Relaxed structures from a DFT study of one He atom in amorphous SiOCN with 11% H (modelled as Si40O40N18C10H14)

They can include metastable forms, forms that only their symmetry keeps from distorting, and reference structures, such as a clean host or a free molecule. Many lattices were held, and may come from another functional. Learned potentials proposed many of the starting structures, and made any amorphous part.

A cell of the film with one added He (10 C, 14 H, 1 He, 18 N, 40 O and 40 Si atoms), relaxed in r2SCAN+rVV10:
123
Lattice="11.5978 0.2171 0.1081 0.2184 11.4868 0.0479 0.108 0.0469 11.7764" pbc="T T T"
O 9.179 3.059 0.12
Si 4.703 10.04 0.147
Si 2.89 4.264 0.172
Si 7.201 6.721 0.241
N 6.411 10.638 0.16
O 1.513 5.127 0.38
Si 4.395 6.967 0.361
O 4.784 1.912 0.678
N 8.321 5.533 0.766
O 11.509 2.358 0.93
Si 6.094 2.782 1.065
O 5.857 6.908 1.16
O 3.058 7.165 1.204
O 7.154 1.563 1.372
Si 0.537 5.576 1.622
O 4.058 9.762 1.618
Si 7.117 11.44 1.589
O 3.205 3.734 1.676
O 11.722 7.376 1.769
N 10.846 4.682 2.017
O 8.616 10.892 2.063
Si 9.175 5.108 2.182
O 5.802 3.831 2.297
Si 11.373 3.073 2.431
O 8.392 3.798 2.779
Si 2.785 6.878 2.766
O 10.84 9.465 2.856
O 6.13 11.245 2.876
O 1.238 2.794 3.05
Si 0.372 8.101 3.007
Si 2.426 3.925 3.081
C 1.607 5.518 3.095
O 8.169 8.604 3.055
Si 9.255 9.836 3.118
N 2.108 8.436 3.218
Si 3.523 9.523 3.166
O 4.624 1.951 3.33
O 9.246 6.32 3.25
O 4.252 6.433 3.279
H 2.481 0.386 3.435
O 10.362 2.446 3.549
H 5.87 9.203 3.515
Si 5.079 3.451 3.717
Si 4.849 0.464 3.868
Si 8.232 7.291 4.033
C 3.385 11.166 3.965
Si 8.892 2.98 4.104
C 5.032 8.847 4.121
N 3.592 4.067 4.329
N 6.843 6.361 4.437
Si 5.243 7.063 4.407
H 7.998 0.656 4.469
O 11.646 7.44 4.508
Si 0.783 5.766 4.696
O 9.37 10.335 4.684
C 8.134 1.575 5.035
N 6.151 3.585 5.044
H 3.074 11.046 5.01
H 5.106 9.378 5.08
O 5.532 0.738 5.331
N 8.753 4.259 5.3
O 11.391 4.793 5.325
O 8.841 7.919 5.39
Si 7.173 4.949 5.515
Si 3.5 5.092 5.743
H 8.931 1.345 5.759
Si 6.491 2.002 5.795
O 1.982 5.708 5.823
N 4.532 6.484 5.862
Si 9.386 9.337 5.978
He 1.262 1.911 6.316
Si 10.077 4.62 6.276
H 11.799 8.716 6.403
O 9.77 6.064 6.875
O 6.495 8.123 6.92
O 3.993 4.183 7.005
C 10.881 8.846 6.978
O 8.321 9.927 7.084
Si 5.536 6.825 7.2
N 6.108 2.341 7.44
O 10.156 3.461 7.446
C 6.706 5.363 7.353
Si 5.476 3.96 7.696
Si 10.318 7.262 7.832
H 11.062 9.585 7.772
Si 7.54 8.81 7.987
O 4.732 7.308 8.553
N 11.458 6.367 8.795
C 8.75 7.631 8.773
Si 6.649 1.651 8.936
Si 9.499 3.211 8.941
Si 7.812 5.971 8.905
H 0.784 6.536 8.87
O 8.074 2.447 9.078
H 11.561 2.16 9.325
O 5.119 4.144 9.256
O 7.363 11.638 9.256
N 6.593 9.255 9.369
C 9.039 4.835 9.727
Si 5.595 7.926 9.827
H 9.766 10.618 9.757
O 5.347 1.709 9.907
N 10.706 2.312 9.855
H 2.754 3.109 9.95
Si 10.612 5.756 10.175
C 6.598 6.375 10.314
Si 7.375 10.452 10.386
Si 9.209 8.243 10.537
Si 5.602 4.866 10.609
C 9.239 10.09 10.556
N 3.009 2.888 10.914
O 11.34 4.579 11.031
O 10.359 7.157 11.023
Si 4.197 1.587 11.051
H 2.93 11.217 11.066
N 4.675 8.47 11.159
N 3.926 11.4 11.171
Si 10.843 3.047 11.407
Si 8.305 4.293 11.38
N 4.225 5.427 11.448
N 6.666 3.777 11.472
H 9.612 10.45 11.523
O 8.1 8.153 11.768

A cell of the film with one added He (10 C, 14 H, 1 He, 18 N, 40 O and 40 Si atoms), relaxed in r2SCAN+rVV10:
123
Lattice="11.5978 0.2171 0.1081 0.2184 11.4868 0.0479 0.108 0.0469 11.7764" pbc="T T T"
O 9.174 3.072 0.148
Si 2.884 4.276 0.201
Si 4.695 10.052 0.174
N 6.403 10.65 0.186
Si 7.195 6.733 0.27
O 1.507 5.139 0.408
Si 4.39 6.979 0.391
O 4.777 1.926 0.705
N 8.315 5.545 0.794
O 11.503 2.37 0.958
Si 6.088 2.795 1.094
O 5.852 6.923 1.189
O 3.052 7.175 1.232
O 7.146 1.575 1.401
Si 0.53 5.588 1.65
O 4.05 9.772 1.646
Si 7.11 11.451 1.616
O 3.199 3.745 1.704
O 11.714 7.388 1.798
N 10.839 4.693 2.044
O 8.609 10.903 2.088
Si 9.168 5.12 2.21
O 5.796 3.845 2.324
Si 11.366 3.084 2.459
O 8.385 3.811 2.807
Si 2.778 6.89 2.794
O 10.83 9.475 2.883
O 6.123 11.256 2.904
Si 0.364 8.112 3.036
O 1.229 2.807 3.082
Si 2.419 3.937 3.108
C 1.6 5.53 3.123
O 8.16 8.614 3.081
Si 9.245 9.846 3.144
N 2.1 8.448 3.245
Si 3.515 9.535 3.193
O 9.24 6.331 3.279
O 4.245 6.445 3.307
O 4.62 1.964 3.356
H 2.476 0.399 3.452
O 10.355 2.457 3.578
H 5.862 9.221 3.551
Si 5.073 3.464 3.745
Si 4.842 0.477 3.894
C 3.377 11.18 3.988
Si 8.885 2.991 4.132
Si 8.224 7.301 4.061
C 5.022 8.859 4.152
N 3.584 4.077 4.357
Si 5.235 7.075 4.435
H 7.989 0.668 4.495
N 6.836 6.372 4.465
O 11.637 7.451 4.536
Si 0.776 5.778 4.724
O 9.361 10.346 4.709
H 3.061 11.065 5.032
C 8.126 1.586 5.062
N 6.143 3.597 5.073
H 5.089 9.387 5.114
N 8.746 4.269 5.329
O 5.522 0.75 5.359
O 11.384 4.804 5.353
O 8.832 7.931 5.417
Si 7.166 4.96 5.544
H 8.923 1.354 5.786
Si 6.483 2.014 5.823
Si 3.493 5.103 5.771
O 1.975 5.72 5.85
N 4.525 6.495 5.889
Si 9.376 9.349 6.004
Si 10.07 4.631 6.304
H 11.789 8.728 6.429
O 9.76 6.076 6.901
O 6.486 8.135 6.948
O 3.985 4.195 7.034
C 10.871 8.858 7.004
O 8.312 9.94 7.111
Si 5.528 6.835 7.228
C 6.698 5.374 7.382
N 6.099 2.353 7.468
O 10.152 3.473 7.474
Si 5.468 3.972 7.725
H 11.053 9.597 7.797
Si 10.308 7.274 7.858
Si 7.531 8.823 8.014
O 4.724 7.318 8.581
N 11.449 6.379 8.818
C 8.742 7.643 8.801
Si 7.805 5.982 8.933
H 0.773 6.553 8.889
Si 6.642 1.663 8.963
Si 9.493 3.222 8.968
O 8.067 2.46 9.104
O 5.112 4.155 9.286
O 7.356 11.649 9.283
H 11.554 2.169 9.353
N 6.585 9.266 9.397
C 9.033 4.846 9.754
H 9.759 10.632 9.785
O 5.341 1.72 9.936
N 10.698 2.322 9.883
Si 5.587 7.937 9.855
H 2.747 3.123 9.978
Si 10.607 5.767 10.2
C 6.592 6.387 10.343
Si 7.367 10.464 10.413
Si 5.597 4.878 10.639
Si 9.203 8.255 10.564
C 9.232 10.103 10.583
N 3.002 2.901 10.942
O 10.352 7.168 11.05
Si 4.19 1.6 11.079
O 11.335 4.591 11.057
H 2.922 11.231 11.095
N 4.667 8.481 11.187
N 3.919 11.414 11.201
Si 10.838 3.059 11.435
Si 8.3 4.305 11.408
N 6.661 3.789 11.5
N 4.221 5.438 11.48
H 9.603 10.462 11.551
He 0.866 9.762 11.661
O 8.094 8.166 11.795

A cell of the film with one added He (10 C, 14 H, 1 He, 18 N, 40 O and 40 Si atoms), relaxed in r2SCAN+rVV10:
123
Lattice="11.5978 0.2171 0.1081 0.2184 11.4868 0.0479 0.108 0.0469 11.7764" pbc="T T T"
O 9.176 3.051 0.098
Si 4.7 10.033 0.125
N 6.408 10.631 0.138
Si 2.886 4.257 0.151
Si 7.198 6.713 0.22
Si 4.393 6.96 0.341
O 1.509 5.121 0.358
O 4.78 1.907 0.657
N 8.318 5.525 0.745
O 11.505 2.351 0.909
Si 6.091 2.776 1.045
O 5.855 6.902 1.139
O 3.055 7.157 1.183
O 7.15 1.557 1.352
Si 0.533 5.569 1.601
O 4.054 9.754 1.597
Si 7.114 11.433 1.568
O 3.201 3.727 1.654
O 11.717 7.369 1.749
N 10.842 4.674 1.995
O 8.612 10.884 2.041
Si 9.171 5.1 2.161
O 5.798 3.826 2.275
Si 11.369 3.065 2.409
Si 2.781 6.871 2.745
O 8.388 3.791 2.758
O 10.833 9.455 2.834
O 6.126 11.238 2.855
O 1.232 2.788 3.032
Si 0.368 8.093 2.987
O 8.164 8.595 3.032
Si 2.422 3.917 3.059
C 1.603 5.511 3.073
Si 3.519 9.515 3.144
Si 9.249 9.828 3.097
O 9.243 6.312 3.23
N 2.104 8.429 3.196
O 4.62 1.945 3.308
O 4.248 6.426 3.258
H 2.476 0.379 3.413
O 10.358 2.438 3.527
H 5.866 9.198 3.496
Si 5.075 3.445 3.696
Si 4.845 0.458 3.846
C 3.381 11.158 3.943
Si 8.228 7.282 4.012
Si 8.888 2.971 4.082
C 5.028 8.839 4.1
N 3.586 4.058 4.308
H 7.994 0.647 4.45
N 6.839 6.352 4.416
Si 5.239 7.055 4.386
O 11.64 7.431 4.487
Si 0.779 5.759 4.675
O 9.364 10.328 4.662
C 8.13 1.567 5.014
N 6.147 3.578 5.024
H 3.071 11.038 4.988
H 5.099 9.369 5.06
O 5.527 0.731 5.31
N 8.749 4.25 5.28
O 11.388 4.784 5.304
O 8.836 7.912 5.368
Si 7.17 4.941 5.494
H 8.927 1.338 5.739
Si 3.496 5.085 5.722
He 0.096 0.6 5.814
Si 6.486 1.995 5.774
O 1.978 5.702 5.801
N 4.529 6.476 5.84
Si 9.381 9.33 5.956
Si 10.074 4.611 6.254
H 11.794 8.708 6.381
O 9.765 6.056 6.852
O 6.491 8.116 6.899
O 3.988 4.177 6.985
C 10.877 8.838 6.956
O 8.318 9.92 7.064
Si 5.532 6.817 7.179
C 6.702 5.355 7.332
N 6.103 2.334 7.419
O 10.155 3.453 7.424
Si 5.471 3.953 7.675
H 11.058 9.576 7.749
Si 10.314 7.254 7.81
Si 7.536 8.803 7.965
O 4.729 7.3 8.532
N 11.454 6.357 8.771
H 0.78 6.528 8.845
C 8.746 7.623 8.752
Si 6.645 1.643 8.915
Si 9.496 3.202 8.918
Si 7.808 5.963 8.884
O 8.07 2.44 9.055
O 5.115 4.136 9.236
O 7.36 11.631 9.235
H 11.558 2.154 9.303
N 6.59 9.247 9.348
C 9.036 4.826 9.704
H 9.763 10.611 9.735
N 10.702 2.302 9.833
Si 5.592 7.918 9.806
O 5.344 1.701 9.886
H 2.751 3.103 9.928
Si 10.609 5.747 10.152
C 6.595 6.368 10.293
Si 7.372 10.445 10.365
Si 9.207 8.235 10.515
C 9.236 10.082 10.534
Si 5.599 4.859 10.589
N 3.005 2.882 10.892
Si 4.193 1.58 11.03
O 11.338 4.571 11.008
O 10.356 7.148 11.001
H 2.926 11.21 11.045
N 4.672 8.462 11.138
N 3.922 11.394 11.151
Si 10.84 3.039 11.385
Si 8.302 4.285 11.358
N 4.221 5.42 11.428
N 6.663 3.77 11.451
H 9.61 10.442 11.501
O 8.098 8.146 11.746

A cell of the film with one added He (10 C, 14 H, 1 He, 18 N, 40 O and 40 Si atoms), relaxed in r2SCAN+rVV10:
123
Lattice="11.5815 -0.0167 -0.0418 -0.0167 11.3919 0.1708 -0.0417 0.1703 11.4235" pbc="T T T"
Si 0.806 3.096 0.307
Si 3.911 7.577 0.282
Si 6.081 5.607 0.441
O 5.465 7.096 0.459
N 6.765 2.419 0.745
Si 4.005 10.447 0.663
O 5.379 11.362 0.765
Si 5.274 1.573 0.962
Si 11.053 5.586 1.012
O 0.931 6.276 1.026
N 1.986 2.105 1.061
N 11.376 3.898 1.359
N 2.999 4.662 1.713
N 3.088 7.475 1.788
Si 7.236 3.531 2.038
O 8.841 3.618 1.962
N 6.429 5.069 2.017
Si 2.096 6.101 2.189
Si 2.866 2.974 2.311
N 10.302 6.414 2.301
H 9.283 6.46 2.313
N 3.694 10.138 2.312
H 6.189 8.21 2.421
H 11.229 1.141 2.622
Si 10.307 3.273 2.577
C 4.404 1.791 2.738
Si 3.804 8.498 2.924
N 10.561 1.683 3.176
C 5.522 7.839 3.213
Si 3.645 0.086 3.261
Si 6.001 6.003 3.425
O 6.923 2.967 3.514
O 1.952 3.173 3.649
O 10.456 4.278 3.838
Si 10.946 5.839 3.794
O 2.155 0.382 3.908
C 1.299 5.965 3.924
O 4.893 5.007 4.145
H 5.928 8.296 4.126
Si 5.731 2.173 4.266
N 2.855 8.47 4.317
H 7.909 7.179 4.355
O 6.425 0.742 4.6
H 8.111 5.433 4.598
C 7.387 6.252 4.609
Si 10.244 0.924 4.694
Si 1.719 4.312 4.807
O 4.322 10.747 4.755
O 8.94 11.325 4.881
O 10.207 6.482 5.072
Si 1.792 7.381 5.067
O -0.007 0.162 5.271
Si 1.593 0.131 5.426
Si 3.495 9.548 5.465
H 11.053 3.602 5.587
O 0.462 8.151 5.611
O 3.054 4.299 5.734
Si 4.633 4.545 5.697
Si 7.501 11.363 5.684
O 9.818 1.95 5.873
N 5.461 2.967 5.857
N 7.19 9.709 5.917
C 0.445 3.847 6.031
H 6.202 9.459 6.01
O 2.172 10.123 6.187
Si 10.738 7.464 6.262
O 4.571 8.729 6.345
H 0.861 2.906 6.426
Si 6.801 6.243 6.365
O 2.596 6.984 6.451
O 2.208 1.11 6.582
N 5.094 5.983 6.62
O 9.623 8.589 6.583
O 7.39 4.814 6.832
Si 4.076 7.312 7.073
Si 8.108 8.861 7.084
C 7.49 0.853 7.216
O 7.309 7.461 7.31
Si 9.222 1.707 7.367
Si 5.955 2.087 7.393
Si 0.301 4.789 7.593
C 11.083 6.425 7.73
O 4.57 1.325 7.816
O 8.976 3.18 7.9
Si 3.008 0.852 8.014
O 1.843 4.931 8.095
Si 7.786 4.185 8.24
H 10.107 6.271 8.203
O 10.493 1.188 8.352
H 0.121 6.985 8.499
O 8.213 9.732 8.468
O 11.366 3.659 8.666
N 4.087 7.968 8.65
O 3.204 10.689 8.696
O 3.904 3.851 8.816
He 0.257 9.793 8.752
Si 7.236 11.007 8.854
C 6.516 3.097 9.049
O 8.524 5.397 9.021
Si 2.307 3.754 9.088
O 5.749 10.314 9.058
C 1.948 1.886 9.195
Si 0.034 2.128 9.19
H 3.684 7.328 9.338
Si 4.288 9.581 9.282
Si 4.993 3.513 9.969
H 8.986 0.424 10.164
C 7.891 0.526 10.235
Si 7.52 2.354 10.561
Si 8.796 5.081 10.574
O 8.759 3.445 10.709
N 1.888 4.216 10.701
O 11.402 2.247 10.77
O 3.049 6.623 10.864
Si 2.694 1.653 10.979
N 4.306 2.261 10.989
N 4.892 4.833 11.032
N 4.035 9.293 11.008
O 10.158 5.793 11.058
O 7.521 5.78 11.242
H 7.582 11.36 11.304
Si 3.191 5.076 11.429
O 2.747 11.467 11.449

A cell of the film with one added He (10 C, 14 H, 1 He, 18 N, 40 O and 40 Si atoms), relaxed in r2SCAN+rVV10:
123
Lattice="11.5815 -0.0167 -0.0418 -0.0167 11.3919 0.1708 -0.0417 0.1703 11.4235" pbc="T T T"
Si 0.806 3.093 0.306
Si 3.909 7.576 0.28
Si 6.08 5.607 0.439
O 5.464 7.096 0.457
N 6.766 2.418 0.744
Si 4.006 10.446 0.661
O 5.38 11.361 0.763
Si 5.275 1.572 0.96
Si 11.053 5.584 1.01
O 0.932 6.274 1.024
N 1.987 2.104 1.06
N 11.375 3.896 1.356
N 3 4.661 1.712
N 3.087 7.474 1.787
Si 7.235 3.532 2.037
O 8.839 3.629 1.958
N 6.425 5.069 2.016
Si 2.097 6.099 2.188
Si 2.866 2.972 2.31
N 10.303 6.41 2.3
H 9.284 6.455 2.312
N 3.695 10.137 2.31
H 6.187 8.209 2.421
He 0.318 9.789 2.382
H 11.186 1.123 2.6
Si 10.303 3.273 2.574
C 4.407 1.79 2.736
Si 3.803 8.497 2.923
N 10.545 1.68 3.17
C 5.52 7.838 3.212
Si 3.648 0.086 3.259
Si 5.999 6.002 3.425
O 6.925 2.967 3.513
O 1.954 3.172 3.648
O 10.458 4.274 3.837
Si 10.947 5.836 3.792
O 2.158 0.384 3.906
C 1.299 5.963 3.923
O 4.892 5.005 4.145
H 5.926 8.295 4.125
Si 5.734 2.172 4.264
N 2.853 8.47 4.315
H 7.907 7.179 4.355
O 6.429 0.74 4.597
H 8.11 5.432 4.597
C 7.386 6.252 4.61
Si 10.241 0.924 4.692
Si 1.72 4.31 4.806
O 4.323 10.745 4.754
O 8.944 11.317 4.887
O 10.207 6.479 5.07
Si 1.792 7.38 5.065
O -0.006 0.169 5.268
Si 1.595 0.134 5.423
Si 3.494 9.548 5.463
H 11.053 3.601 5.587
O 0.461 8.149 5.61
O 3.055 4.297 5.736
Si 4.634 4.542 5.697
Si 7.501 11.359 5.685
O 9.813 1.952 5.87
N 5.462 2.965 5.856
N 7.188 9.706 5.919
C 0.445 3.845 6.031
H 6.2 9.457 6.012
O 2.171 10.124 6.184
Si 10.736 7.462 6.26
O 4.569 8.727 6.343
H 0.861 2.904 6.425
Si 6.801 6.241 6.366
O 2.596 6.982 6.448
O 2.211 1.112 6.579
N 5.094 5.981 6.621
O 9.621 8.586 6.581
O 7.391 4.812 6.831
Si 4.075 7.311 7.072
Si 8.107 8.857 7.085
C 7.49 0.851 7.215
O 7.309 7.456 7.315
Si 9.222 1.706 7.365
Si 5.956 2.085 7.392
Si 0.301 4.788 7.592
C 11.079 6.422 7.727
O 4.571 1.322 7.816
O 8.977 3.177 7.901
Si 3.008 0.851 8.012
O 1.843 4.932 8.095
Si 7.786 4.182 8.239
H 10.099 6.263 8.193
O 10.495 1.186 8.347
H 0.109 6.983 8.503
O 8.211 9.729 8.469
N 4.086 7.967 8.649
O 11.367 3.657 8.666
O 3.202 10.687 8.693
O 3.904 3.851 8.814
Si 7.235 11.006 8.854
C 6.516 3.095 9.048
O 8.522 5.395 9.021
Si 2.306 3.753 9.087
O 5.748 10.313 9.057
C 1.949 1.885 9.193
Si 0.035 2.125 9.187
H 3.683 7.327 9.336
Si 4.286 9.58 9.28
Si 4.993 3.512 9.967
H 8.986 0.423 10.161
C 7.891 0.524 10.233
Si 7.52 2.353 10.56
Si 8.795 5.08 10.573
O 8.759 3.444 10.707
N 1.888 4.214 10.7
O 11.403 2.243 10.768
O 3.048 6.622 10.862
Si 2.694 1.652 10.978
N 4.306 2.26 10.988
N 4.892 4.833 11.03
N 4.033 9.292 11.006
O 10.158 5.791 11.056
O 7.52 5.781 11.24
H 7.583 11.359 11.303
Si 3.191 5.075 11.428
O 2.748 11.466 11.448

A cell of the film with one added He (10 C, 14 H, 1 He, 18 N, 40 O and 40 Si atoms), relaxed in r2SCAN+rVV10:
123
Lattice="11.5815 -0.0167 -0.0418 -0.0167 11.3919 0.1708 -0.0417 0.1703 11.4235" pbc="T T T"
Si 0.803 3.094 0.305
Si 3.908 7.575 0.28
Si 6.078 5.605 0.438
O 5.462 7.093 0.458
N 6.762 2.416 0.744
Si 4.002 10.445 0.661
O 5.376 11.359 0.764
Si 5.271 1.571 0.96
Si 11.049 5.584 1.012
O 0.928 6.275 1.024
N 1.983 2.103 1.059
N 11.374 3.896 1.357
N 2.995 4.661 1.711
N 3.084 7.473 1.786
Si 7.234 3.528 2.037
O 8.838 3.613 1.961
N 6.429 5.067 2.014
Si 2.093 6.099 2.187
Si 2.862 2.972 2.31
N 10.299 6.412 2.302
H 9.28 6.458 2.313
N 3.691 10.136 2.31
H 6.186 8.209 2.419
H 11.238 1.143 2.626
Si 10.305 3.269 2.575
C 4.401 1.789 2.736
Si 3.801 8.495 2.922
N 10.561 1.68 3.174
C 5.519 7.837 3.21
Si 3.642 0.084 3.259
Si 5.999 6.001 3.423
O 6.919 2.965 3.512
O 1.947 3.171 3.647
O 10.453 4.275 3.836
Si 10.943 5.836 3.794
O 2.152 0.38 3.906
C 1.295 5.962 3.922
O 4.892 5.004 4.142
H 5.925 8.293 4.124
Si 5.727 2.171 4.264
N 2.852 8.467 4.315
H 7.906 7.178 4.355
O 6.421 0.74 4.598
H 8.109 5.431 4.598
C 7.384 6.251 4.609
Si 10.242 0.921 4.691
Si 1.715 4.31 4.805
O 4.318 10.745 4.754
O 8.937 11.324 4.878
O 10.205 6.475 5.075
Si 1.788 7.379 5.064
O -0.01 0.158 5.269
Si 1.59 0.128 5.424
Si 3.492 9.546 5.463
H 11.048 3.603 5.586
O 0.457 8.149 5.606
O 3.051 4.297 5.731
Si 4.63 4.543 5.694
Si 7.497 11.361 5.682
O 9.816 1.947 5.871
N 5.458 2.966 5.855
N 7.187 9.707 5.915
C 0.44 3.847 6.03
H 6.199 9.458 6.007
O 2.169 10.12 6.185
Si 10.735 7.462 6.261
O 4.568 8.727 6.344
H 0.855 2.905 6.425
Si 6.796 6.241 6.364
O 2.591 6.983 6.449
O 2.205 1.108 6.58
N 5.09 5.982 6.617
O 9.618 8.585 6.581
O 7.385 4.813 6.832
Si 4.071 7.31 7.072
Si 8.104 8.858 7.082
C 7.487 0.851 7.214
O 7.303 7.459 7.309
Si 9.22 1.704 7.365
Si 5.953 2.085 7.391
Si 0.299 4.788 7.593
C 11.095 6.432 7.733
O 4.568 1.322 7.814
O 8.974 3.177 7.896
Si 3.005 0.85 8.011
O 1.843 4.926 8.092
Si 7.786 4.183 8.238
H 10.131 6.295 8.235
O 10.491 1.185 8.351
H 0.161 6.993 8.476
O 8.209 9.729 8.466
N 4.083 7.966 8.649
O 11.362 3.658 8.665
O 3.2 10.687 8.694
O 3.903 3.849 8.815
Si 7.232 11.005 8.852
C 6.515 3.096 9.048
O 8.528 5.393 9.017
Si 2.306 3.75 9.087
O 5.745 10.312 9.056
C 1.946 1.884 9.193
Si 0.031 2.126 9.187
H 3.679 7.327 9.336
Si 4.284 9.579 9.28
Si 4.992 3.511 9.968
H 8.983 0.421 10.161
C 7.888 0.523 10.233
He 0.309 9.055 10.483
Si 7.517 2.352 10.559
Si 8.794 5.079 10.571
O 8.757 3.443 10.707
N 1.885 4.214 10.699
O 11.399 2.246 10.768
O 3.045 6.622 10.862
Si 2.691 1.65 10.978
N 4.303 2.258 10.988
N 4.888 4.831 11.031
N 4.03 9.291 11.006
O 10.153 5.792 11.059
O 7.515 5.777 11.234
H 7.578 11.358 11.302
Si 3.188 5.074 11.428
O 2.743 11.464 11.448

A cell of the film with one added He (10 C, 14 H, 1 He, 18 N, 40 O and 40 Si atoms), relaxed in r2SCAN+rVV10:
123
Lattice="11.5815 -0.0167 -0.0418 -0.0167 11.3919 0.1708 -0.0417 0.1703 11.4235" pbc="T T T"
Si 0.799 3.093 0.298
Si 3.905 7.573 0.274
Si 6.075 5.603 0.432
O 5.461 7.093 0.449
He 8.605 8.722 0.612
N 6.757 2.416 0.737
Si 3.998 10.443 0.654
O 5.372 11.358 0.756
Si 5.267 1.57 0.953
Si 11.046 5.584 1.004
O 0.925 6.274 1.017
N 1.978 2.102 1.052
N 11.369 3.896 1.351
N 2.992 4.658 1.705
N 3.083 7.471 1.78
Si 7.229 3.527 2.031
O 8.834 3.614 1.954
N 6.423 5.066 2.008
Si 2.09 6.098 2.181
Si 2.858 2.97 2.303
N 10.296 6.41 2.294
H 9.277 6.457 2.306
N 3.687 10.135 2.303
H 6.183 8.207 2.413
H 11.231 1.143 2.62
Si 10.3 3.27 2.569
C 4.397 1.788 2.729
Si 3.798 8.494 2.916
N 10.555 1.681 3.168
C 5.515 7.836 3.204
Si 3.637 0.083 3.252
Si 5.995 6 3.417
O 6.915 2.963 3.506
O 1.944 3.169 3.64
O 10.449 4.275 3.83
Si 10.94 5.836 3.786
O 2.147 0.379 3.899
C 1.292 5.961 3.916
O 4.887 5.003 4.136
H 5.922 8.292 4.117
Si 5.723 2.169 4.258
H 7.903 7.176 4.346
N 2.849 8.466 4.309
O 6.417 0.738 4.592
H 8.106 5.429 4.589
C 7.381 6.248 4.601
Si 10.236 0.921 4.685
O 4.313 10.743 4.747
Si 1.712 4.308 4.798
O 8.932 11.323 4.872
O 10.201 6.48 5.065
Si 1.786 7.377 5.059
O -0.015 0.159 5.263
Si 1.586 0.127 5.417
Si 3.488 9.545 5.457
H 11.046 3.598 5.578
O 0.455 8.147 5.603
O 3.048 4.295 5.725
Si 4.627 4.541 5.689
Si 7.493 11.359 5.676
N 5.453 2.963 5.849
O 9.809 1.946 5.866
N 7.184 9.706 5.91
C 0.437 3.843 6.022
H 6.197 9.455 6.002
O 2.164 10.119 6.178
Si 10.731 7.462 6.254
O 4.564 8.726 6.337
H 0.854 2.902 6.417
Si 6.794 6.238 6.356
O 2.589 6.98 6.442
O 2.201 1.107 6.573
N 5.088 5.98 6.611
O 9.618 8.588 6.576
O 7.384 4.81 6.824
Si 4.07 7.309 7.065
Si 8.102 8.858 7.077
C 7.482 0.848 7.209
O 7.303 7.457 7.299
Si 9.214 1.702 7.36
Si 5.948 2.082 7.386
Si 0.294 4.785 7.584
C 11.074 6.42 7.721
O 4.563 1.319 7.808
O 8.968 3.174 7.894
Si 3 0.848 8.005
O 1.836 4.928 8.086
Si 7.779 4.18 8.232
H 10.095 6.262 8.187
O 10.486 1.183 8.344
H 0.105 6.98 8.496
O 8.204 9.725 8.463
N 4.08 7.965 8.642
O 11.359 3.655 8.657
O 3.195 10.684 8.687
O 3.897 3.848 8.807
Si 7.228 11.002 8.848
C 6.509 3.093 9.041
O 8.518 5.392 9.013
Si 2.299 3.75 9.08
O 5.741 10.31 9.05
C 1.941 1.883 9.187
Si 0.027 2.124 9.181
H 3.679 7.324 9.33
Si 4.28 9.578 9.274
Si 4.986 3.51 9.961
H 8.977 0.418 10.162
C 7.881 0.522 10.228
Si 7.512 2.351 10.553
Si 8.789 5.077 10.566
O 8.752 3.441 10.701
N 1.881 4.213 10.693
O 11.394 2.244 10.762
O 3.043 6.62 10.856
Si 2.686 1.649 10.971
N 4.298 2.257 10.981
N 4.885 4.83 11.024
N 4.027 9.289 11
O 10.15 5.789 11.05
O 7.515 5.776 11.234
H 7.568 11.36 11.297
Si 3.184 5.073 11.421
O 2.74 11.463 11.441
